Relaxed surfaces of Sr2CaAs2 (Ibam)

Miller indices refer to the conventional cell with roughly a = 7.9 Å, b = 12.2 Å, c = 6.7 Å. A slab's termination, or an adsorbate's site, needn't be the most stable one. Unless it was free, the lattice is the bulk crystal's, which may come from another functional.

A (010) slab (12 As, 6 Ca and 12 Sr atoms), relaxed in r2SCAN+rVV10:
30
Lattice="6.66 0 0 0 7.8431 0 0 0 31.1268" pbc="T T F"
Sr 3.33 1.091 7.833
Sr 0 6.752 7.833
As 0 1.929 8.084
As 3.33 5.914 8.084
Ca 1.665 3.922 9.41
Ca 4.995 3.922 9.41
As 3.33 1.99 10.828
As 0 5.853 10.828
Sr 0 1.129 11.251
Sr 3.33 6.714 11.251
Sr 3.33 2.816 13.785
Sr 0 5.027 13.785
As 0 1.949 14.214
As 3.33 5.894 14.214
Ca 1.665 0 15.563
Ca 4.995 0 15.563
As 3.33 1.949 16.912
As 0 5.894 16.912
Sr 0 2.816 17.342
Sr 3.33 5.027 17.342
Sr 3.33 1.129 19.876
Sr 0 6.714 19.876
As 0 1.99 20.298
As 3.33 5.853 20.298
Ca 1.665 3.922 21.717
Ca 4.995 3.922 21.717
As 3.33 1.929 23.043
As 0 5.914 23.043
Sr 0 1.091 23.294
Sr 3.33 6.752 23.294

A (121) slab (12 As, 6 Ca and 12 Sr atoms), relaxed in r2SCAN+rVV10 with the first 10 atoms held:
30
Lattice="7.9678 0 0 1.0767 10.2328 0 0 0 26.5766" pbc="T T F"
Sr 1.049 5.073 11.598
Sr 5.158 2.474 11.929
Ca 3.097 8.098 12.314
As 3.314 0.307 13.185
As 3.864 5.44 13.173
As 7.828 2.837 13.404
As 8.379 7.971 13.392
Ca 0.628 0.179 14.263
Sr 6.535 5.804 14.648
Sr 2.676 3.204 14.979
Sr 3.913 0.509 8.118
Sr 0.94 8.137 8.362
Ca 6.321 3.366 8.487
As 6.689 0.609 9.232
As 3.388 3.199 9.348
As 7.139 5.937 9.386
As 3.593 8.551 9.564
Ca 4.381 5.799 10.021
Sr 1.342 1.228 10.802
Sr 6.456 8.706 11.185
Sr 6.313 9.804 15.391
Sr 2.383 7.049 15.775
Ca 7.312 2.478 16.555
As 1.209 9.96 17.012
As 4.554 2.341 17.19
As 8.304 5.079 17.229
As 5.004 7.668 17.345
Ca 5.372 4.911 18.09
Sr 2.785 0.14 18.214
Sr 7.78 7.769 18.458

A (001) slab (16 As, 8 Ca and 16 Sr atoms), relaxed in r2SCAN+rVV10:
40
Lattice="7.8431 0 0 0 12.1685 0 0 0 28.7201" pbc="T T F"
Ca 0 0 7.568
As 5.959 1.214 9.188
As 1.884 10.954 9.188
Sr 6.722 4.324 9.381
As 1.852 4.634 9.449
As 5.991 7.535 9.449
Sr 1.121 7.845 9.381
Sr 2.95 1.824 9.682
Sr 4.893 10.344 9.682
Ca 3.922 6.084 10.727
Ca 0 0 11.029
Sr 1.147 4.317 12.566
As 5.834 4.677 12.58
As 2.009 7.492 12.58
Sr 6.696 7.851 12.566
As 1.955 1.313 12.786
As 5.888 10.856 12.786
Sr 5.034 1.748 12.958
Sr 2.809 10.421 12.958
Ca 3.922 6.084 14.229
Ca 0 0 14.491
Sr 6.731 4.337 15.762
Sr 1.112 7.832 15.762
As 1.967 4.771 15.934
As 5.877 7.397 15.934
As 5.931 1.408 16.14
As 1.912 10.761 16.14
Sr 2.774 1.767 16.154
Sr 5.069 10.401 16.154
Ca 3.922 6.084 17.692
Ca 0 0 17.993
Sr 0.971 4.26 19.038
Sr 6.872 7.908 19.038
As 2.07 1.45 19.271
Sr 5.042 1.76 19.339
Sr 2.801 10.408 19.339
As 5.773 10.718 19.271
As 5.805 4.87 19.532
As 2.038 7.298 19.532
Ca 3.922 6.084 21.152

A (011) slab (12 As, 6 Ca and 12 Sr atoms), relaxed in r2SCAN+rVV10:
30
Lattice="7.8431 0 0 -3.9215 6.9359 0 0 0 31.6305" pbc="T T F"
As 2.254 2.978 7.879
Sr 5.162 3.35 7.983
Ca 0.572 0.831 8.13
Sr 1.118 5.34 9.263
As -1.888 5.763 9.514
As 6.129 1.287 10.074
Sr 2.964 1.692 10.735
Ca 3.912 6.309 11.389
Sr -1.138 3.775 11.972
As 1.968 4.246 12.3
As -1.988 6.553 13.564
Sr 1.028 6.794 13.919
Ca 3.937 4.607 14.367
Sr 1.143 2.239 14.883
As 5.866 2.546 15.081
As 1.977 4.931 16.549
Sr -1.143 5.238 16.747
Ca 3.906 2.87 17.264
Sr 6.815 0.683 17.712
As 1.988 0.923 18.067
As 5.875 3.231 19.331
Sr 1.138 3.702 19.659
Ca 3.931 1.167 20.241
Sr -2.964 5.785 20.895
As 1.714 6.19 21.556
As 1.888 1.714 22.116
Sr -1.118 2.137 22.367
Ca -0.572 6.645 23.5
Sr 2.681 4.127 23.648
As -2.254 4.499 23.752
